Relaxed structures: Fd-3m Si(100) on I-42d CuPN2(101)

5 cells of Si(100) on 4 of CuPN2(101), with [031] along [10-1]; the film is strained by +3.6% and +3.2% in the plane and −3.0% along its normal. The learned potential PET-MAD placed the film on the substrate, for up to three pairs of terminations. DFT then relaxed up to 6 Å on each side of the interface, with the rest of the substrate held and the rest of the film rigid, and the same atoms of each slab alone.

The interface (Cu40H10N80P40Si85), relaxed in r2SCAN+rVV10:
255
Lattice="0 8.8651 0 -8.9001 0 0 0 0 56" pbc="T T F"
Cu -8.887 6.995 6.904
Cu -4.437 6.995 6.904
N -7.353 8.017 7.016
N -2.903 8.017 7.016
Cu -8.682 0.445 7.721
Cu -4.232 0.445 7.721
N -7.778 2.101 8.325
N -3.328 2.101 8.325
P -4.482 3.327 8.328
P -0.032 3.327 8.328
N -5.594 6.464 8.353
N -1.144 6.464 8.353
P -6.693 7.699 8.423
P -2.243 7.699 8.423
N -5.893 0.247 8.961
N -1.442 0.247 8.961
N -8.145 4.657 9.014
N -3.695 4.657 9.014
P -6.66 1.656 9.403
P -2.21 1.656 9.403
P -8.895 6.029 9.428
P -4.445 6.029 9.428
N -5.538 2.832 9.668
N -1.088 2.832 9.668
N -7.771 7.242 9.671
N -3.321 7.242 9.671
Cu -6.67 4.378 10.306
Cu -2.22 4.378 10.306
Cu -8.893 8.808 10.359
Cu -4.443 8.808 10.359
N -7.431 1.325 10.876
N -2.981 1.325 10.876
N -5.222 5.767 10.896
N -0.772 5.767 10.896
Cu -4.469 2.68 11.342
Cu -0.019 2.68 11.342
Cu -6.676 7.136 11.357
Cu -2.226 7.136 11.357
N -7.789 4.273 12.151
N -3.339 4.273 12.151
N -5.565 8.707 12.156
N -1.115 8.707 12.156
P -6.682 1.048 12.295
P -2.232 1.048 12.295
P -4.455 5.477 12.301
P -0.005 5.477 12.301
N -5.939 2.434 12.796
N -1.489 2.434 12.796
N -8.164 6.867 12.796
N -3.714 6.867 12.796
P -6.675 3.821 13.277
P -2.225 3.821 13.277
P -4.45 8.254 13.277
P 0 8.254 13.277
N -7.788 0.587 13.432
N -3.337 0.587 13.432
N -5.563 5.02 13.432
N -1.113 5.02 13.432
Cu -4.45 2.164 14.239
Cu 0 2.164 14.239
Cu -6.675 6.596 14.239
Cu -2.225 6.596 14.239
N -7.411 3.551 14.72
N -2.961 3.551 14.72
N -5.186 7.983 14.72
N -0.736 7.983 14.72
Cu -6.675 0.506 15.201
Cu -2.225 0.506 15.201
Cu -4.45 4.938 15.201
Cu 0 4.938 15.201
N -5.563 2.082 16.008
N -1.113 2.082 16.008
N -7.788 6.515 16.008
N -3.337 6.515 16.008
P -6.675 3.28 16.163
P -2.225 3.28 16.163
P -4.45 7.713 16.163
P 0 7.713 16.163
N -8.164 0.235 16.644
N -3.714 0.235 16.644
N -5.939 4.668 16.644
N -1.489 4.668 16.644
P -4.45 1.623 17.125
P 0 1.623 17.125
P -6.675 6.055 17.125
P -2.225 6.055 17.125
N -7.788 2.821 17.281
N -3.337 2.821 17.281
N -5.563 7.253 17.281
N -1.113 7.253 17.281
Cu -4.45 4.397 18.088
Cu 0 4.397 18.088
Cu -6.675 8.83 18.088
Cu -2.225 8.83 18.088
N -5.186 1.352 18.569
N -0.736 1.352 18.569
N -7.411 5.785 18.569
N -2.961 5.785 18.569
Cu -6.675 2.74 19.05
Cu -2.225 2.74 19.05
Cu -4.45 7.172 19.05
Cu 0 7.172 19.05
N -5.563 4.316 19.857
N -1.113 4.316 19.857
N -7.788 8.749 19.857
N -3.337 8.749 19.857
P -4.45 1.082 20.012
P 0 1.082 20.012
P -6.675 5.514 20.012
P -2.225 5.514 20.012
N -8.164 2.469 20.493
N -3.714 2.469 20.493
N -5.939 6.902 20.493
N -1.489 6.902 20.493
P -4.456 3.854 20.989
P -0.002 3.854 20.996
P -6.682 8.289 20.976
P -2.224 8.293 20.977
N -5.572 0.63 21.13
N -1.112 0.631 21.14
N -7.785 5.055 21.139
N -3.334 5.051 21.142
Cu -4.426 6.639 21.905
Cu -0.011 6.616 21.921
Cu -6.719 2.189 22
Cu -2.228 2.215 21.973
N -5.209 3.574 22.426
N -7.462 8.007 22.387
N -2.973 8.023 22.403
N -0.713 3.578 22.454
Cu -4.443 0.538 22.893
Cu -6.735 4.91 22.932
Cu -2.232 4.963 22.936
Cu -0.035 0.556 22.959
N -5.584 6.515 23.586
N -1.099 6.558 23.634
N -3.356 2.1 23.703
N -7.798 2.046 23.805
P -6.698 7.717 23.822
P -8.883 3.291 23.933
P -4.471 3.305 23.892
P -2.228 7.758 23.859
N -5.898 0.204 24.237
N -3.722 4.708 24.347
N -1.515 0.27 24.366
N -8.133 4.683 24.421
P -4.486 6.135 24.749
P -0.031 6.107 24.839
P -6.586 1.542 24.87
P -2.221 1.671 24.853
N -3.379 7.325 24.941
N -5.561 2.822 25.001
N -1.146 2.897 24.996
N -7.774 7.263 24.954
Cu -6.699 4.306 26.032
Cu -2.362 4.245 26.094
N -0.864 5.849 26.185
N -5.271 5.912 26.171
Cu -3.035 8.454 26.621
Cu -6.65 7.346 26.718
Si -6.803 0.866 27.135
Si -2.888 2.054 27.073
Si -4.311 4.967 27.33
Si -1.242 7.11 27.294
Si -7.877 2.947 27.49
Si -4.627 0.914 28.259
Si -8.228 7.956 28.365
Si -1.054 2.589 28.486
Si -6.254 4.301 28.564
Si -2.829 6.163 28.681
Si -7.224 6.174 29.704
Si -0.153 0.812 29.802
Si -3.785 8.01 29.754
Si -5.415 2.542 29.864
Si -1.876 4.352 29.866
Si -7.256 1.686 31.119
Si -0.086 5.271 31.103
Si -5.49 7.048 31.098
Si -1.952 8.8 31.1
Si -3.657 3.472 31.156
Si -2.798 1.708 32.442
Si -8.138 3.481 32.442
Si -4.578 5.254 32.442
Si -1.018 7.027 32.442
Si -6.358 8.8 32.442
Si -4.579 0.822 33.756
Si -1.019 2.595 33.756
Si -6.359 4.368 33.756
Si -2.799 6.141 33.756
Si -8.139 7.914 33.756
Si -0.128 0.821 35.077
Si -5.468 2.594 35.077
Si -1.908 4.367 35.077
Si -7.248 6.14 35.077
Si -3.688 7.913 35.077
Si -7.249 1.708 36.392
Si -3.689 3.481 36.392
Si -0.129 5.254 36.392
Si -5.469 7.027 36.392
Si -1.909 8.8 36.392
Si -2.798 1.708 37.712
Si -8.138 3.481 37.712
Si -4.578 5.254 37.712
Si -1.018 7.027 37.712
Si -6.358 8.8 37.712
Si -4.579 0.822 39.027
Si -1.019 2.595 39.027
Si -6.359 4.368 39.027
Si -2.799 6.141 39.027
Si -8.139 7.914 39.027
Si -0.128 0.821 40.347
Si -5.468 2.594 40.347
Si -1.908 4.367 40.347
Si -7.248 6.14 40.347
Si -3.688 7.913 40.347
Si -7.249 1.708 41.662
Si -3.689 3.481 41.662
Si -0.129 5.254 41.662
Si -5.469 7.027 41.662
Si -1.909 8.8 41.662
Si -2.798 1.708 42.982
Si -8.138 3.481 42.982
Si -4.578 5.254 42.982
Si -1.018 7.027 42.982
Si -6.358 8.8 42.982
Si -4.58 0.825 44.292
Si -1.02 2.598 44.292
Si -6.36 4.371 44.292
Si -2.8 6.144 44.292
Si -8.14 7.917 44.292
Si -0.127 0.827 45.615
Si -5.467 2.6 45.615
Si -1.907 4.373 45.615
Si -7.247 6.146 45.615
Si -3.687 7.919 45.615
Si -7.247 1.71 46.932
Si -3.688 3.483 46.932
Si -0.127 5.256 46.932
Si -5.468 7.029 46.932
Si -1.907 8.802 46.932
Si -2.806 1.706 48.225
Si -8.146 3.479 48.225
Si -4.586 5.252 48.225
Si -1.026 7.025 48.225
Si -6.366 8.798 48.225
H -3.84 1.179 49.134
H -0.28 2.952 49.134
H -5.62 4.725 49.134
H -2.06 6.498 49.134
H -7.4 8.271 49.134
H -5.351 0.449 49.156
H -1.791 2.222 49.156
H -7.131 3.995 49.156
H -3.571 5.768 49.156
H -0.011 7.541 49.156

The strained slab of Fd-3m Si(100) alone (H10Si85), relaxed in r2SCAN+rVV10:
95
Lattice="0 8.8651 0 -8.9001 0 0 0 0 35.84" pbc="T T F"
Si -7.771 2.708 6.951
Si -1.311 7.674 7.017
Si -6.03 8.036 7.081
Si -2.299 0.802 7.519
Si -5.036 6.021 7.471
Si -0.903 2.603 8.129
Si -4.569 0.649 8.204
Si -6.519 4.322 8.167
Si -2.79 6.234 8.19
Si -8.129 7.856 8.163
Si -5.452 2.54 9.437
Si -1.938 4.339 9.434
Si -0.006 0.793 9.535
Si -7.366 6.069 9.562
Si -3.701 7.858 9.679
Si -3.689 3.441 10.796
Si -7.179 1.698 10.861
Si -0.208 5.17 10.864
Si -5.549 6.95 10.878
Si -1.841 8.779 10.864
Si -2.802 1.661 12.18
Si -8.142 3.434 12.18
Si -4.582 5.207 12.18
Si -1.022 6.98 12.18
Si -6.362 8.753 12.18
Si -4.583 0.775 13.495
Si -1.023 2.548 13.495
Si -6.363 4.321 13.495
Si -2.803 6.094 13.495
Si -8.143 7.867 13.495
Si -0.132 0.774 14.815
Si -5.472 2.547 14.815
Si -1.912 4.321 14.815
Si -7.252 6.094 14.815
Si -3.692 7.867 14.815
Si -7.253 1.662 16.13
Si -3.693 3.435 16.13
Si -0.133 5.208 16.13
Si -5.473 6.981 16.13
Si -1.913 8.754 16.13
Si -2.802 1.661 17.45
Si -8.142 3.434 17.45
Si -4.582 5.207 17.45
Si -1.022 6.98 17.45
Si -6.362 8.753 17.45
Si -4.583 0.775 18.765
Si -1.023 2.548 18.765
Si -6.363 4.321 18.765
Si -2.803 6.094 18.765
Si -8.143 7.867 18.765
Si -0.132 0.774 20.085
Si -5.472 2.547 20.085
Si -1.912 4.321 20.085
Si -7.252 6.094 20.085
Si -3.692 7.867 20.085
Si -7.253 1.662 21.4
Si -3.693 3.435 21.4
Si -0.133 5.208 21.4
Si -5.473 6.981 21.4
Si -1.913 8.754 21.4
Si -2.802 1.661 22.721
Si -8.142 3.434 22.721
Si -4.582 5.207 22.721
Si -1.022 6.98 22.721
Si -6.362 8.753 22.721
Si -4.584 0.778 24.031
Si -1.024 2.551 24.031
Si -6.364 4.324 24.031
Si -2.804 6.097 24.031
Si -8.144 7.87 24.031
Si -0.131 0.78 25.353
Si -5.471 2.553 25.353
Si -1.911 4.326 25.353
Si -7.251 6.099 25.353
Si -3.691 7.872 25.353
Si -7.251 1.663 26.67
Si -3.691 3.436 26.67
Si -0.131 5.209 26.67
Si -5.471 6.982 26.67
Si -1.911 8.755 26.67
Si -2.81 1.659 27.963
Si -8.15 3.432 27.963
Si -4.59 5.205 27.963
Si -1.03 6.978 27.963
Si -6.37 8.751 27.963
H -5.355 0.402 28.895
H -3.843 1.132 28.872
H -1.795 2.175 28.895
H -0.283 2.905 28.872
H -7.135 3.948 28.895
H -5.623 4.678 28.872
H -3.575 5.721 28.895
H -2.063 6.451 28.872
H -0.015 7.494 28.895
H -7.403 8.224 28.872
